Relaxed point defects in AgGaCd2Te4 (I-42m)

Each is one defect in a periodic cell, named by the atoms that it adds and removes. Nearby atoms may have rearranged, and its site needn't be the most stable one. Unless it was free, the lattice is the bulk crystal's, which may come from another functional.

One interstitial H atom (Ag6Cd12Ga6HTe24, charge +1), loosely relaxed in r2SCAN+rVV10:
49
Lattice="3.2121 -9.6362 -6.2699 3.2121 9.6362 -6.2699 9.6362 -3.2121 6.2699" pbc="T T T"
Cd 6.432 -3.202 -9.423
Cd 9.717 -0.111 -9.302
Cd 6.275 3.342 -9.312
Te 4.865 -4.83 -7.744
Te 7.929 -1.536 -7.73
Te 4.864 1.545 -7.735
Ga 6.545 -6.278 -6.381
Ag 9.646 -3.174 -6.271
Ag 3.222 -3.141 -6.261
Ga 6.435 0.043 -6.257
Ga 12.834 0.032 -6.243
Ga 6.418 6.433 -6.245
H 4.128 -8.658 -5.662
Te 7.985 -4.819 -4.765
Te 4.887 -1.49 -4.791
Te 11.295 -1.501 -4.795
Te 7.976 1.583 -4.804
Te 4.871 4.896 -4.806
Te 14.314 -4.902 -4.733
Te 5.097 -7.705 -4.59
Cd 3.211 0.071 -3.171
Cd 6.443 3.25 -3.152
Cd 9.655 -6.399 -3.132
Cd 12.799 -3.167 -3.119
Cd 6.411 -3.15 -3.12
Cd 9.634 0.047 -3.136
Te 11.166 -11.098 -1.496
Te 8.104 -8.062 -1.469
Te 4.753 -4.711 -1.467
Te 11.161 -4.721 -1.464
Te 1.72 -1.643 -1.495
Te 8.1 -1.629 -1.48
Te 4.777 1.696 -1.491
Te 11.173 1.714 -1.475
Te 8.087 4.787 -1.471
Ag 12.542 6.153 -0.295
Ag 6.429 -6.391 -0.004
Ga 9.615 -3.183 -0.008
Ag 6.435 0.022 -0.001
Ag 12.837 0.029 -0.018
Ga 9.603 3.219 -0.007
Te 11.166 -1.637 1.45
Te 11.165 -8.026 1.45
Te 8.084 -4.717 1.47
Te 4.765 -1.65 1.458
Te 8.079 1.687 1.475
Cd 9.617 -6.377 3.139
Cd 6.421 -3.195 3.138
Cd 9.664 0.039 3.105

One interstitial H atom (Ag6Cd12Ga6HTe24, charge -1), relaxed in r2SCAN+rVV10:
49
Lattice="3.2121 -9.6362 -6.2699 3.2121 9.6362 -6.2699 9.6362 -3.2121 6.2699" pbc="T T T"
Cd 9.387 0.029 -9.463
Cd 6.472 2.986 -9.484
Cd 6.31 -3.221 -9.415
H 8.053 -4.781 -7.933
Te 4.764 -4.849 -7.713
Te 7.926 -1.613 -7.706
Te 4.854 1.501 -7.706
Ga 7.15 -5.684 -7.002
Ga 6.408 -0.049 -6.266
Ga 12.833 0.004 -6.258
Ga 6.395 6.369 -6.257
Ag 3.205 3.194 -6.233
Ag 3.304 -9.538 -6.104
Ag 9.66 -3.209 -6.146
Te 5.048 -7.814 -4.917
Te 14.36 -4.853 -4.841
Te 7.997 1.494 -4.839
Te 4.86 4.853 -4.762
Te 7.978 -4.846 -4.655
Te 4.852 -1.537 -4.742
Te 11.332 -1.533 -4.739
Cd 6.418 3.081 -3.151
Cd 9.603 -6.503 -3.089
Cd 12.835 -3.265 -3.096
Cd 6.333 -3.233 -3.061
Cd 3.14 -0.023 -3.086
Cd 9.595 -0.041 -3.106
Cd 12.835 3.176 -3.094
Cd 9.582 6.401 -3.081
Te 8.036 -8.193 -1.499
Te 4.666 -4.829 -1.479
Te 8.038 4.698 -1.452
Te 11.155 -11.225 -1.421
Te 11.13 -4.786 -1.438
Te 1.616 -1.692 -1.41
Te 8.044 -1.691 -1.42
Te 4.771 1.567 -1.445
Te 11.139 1.635 -1.444
Ag 6.448 -6.432 -0.045
Ga 9.586 -3.249 0.031
Ga 9.604 3.199 0.011
Ag 12.77 -6.409 0.115
Ag 6.383 -0.078 0.143
Te 11.159 -8.157 1.548
Te 8.055 -4.783 1.518
Te 11.141 -1.698 1.49
Te 8.086 1.646 1.511
Te 4.654 -1.719 1.558
Cd 9.607 -0.056 3.18
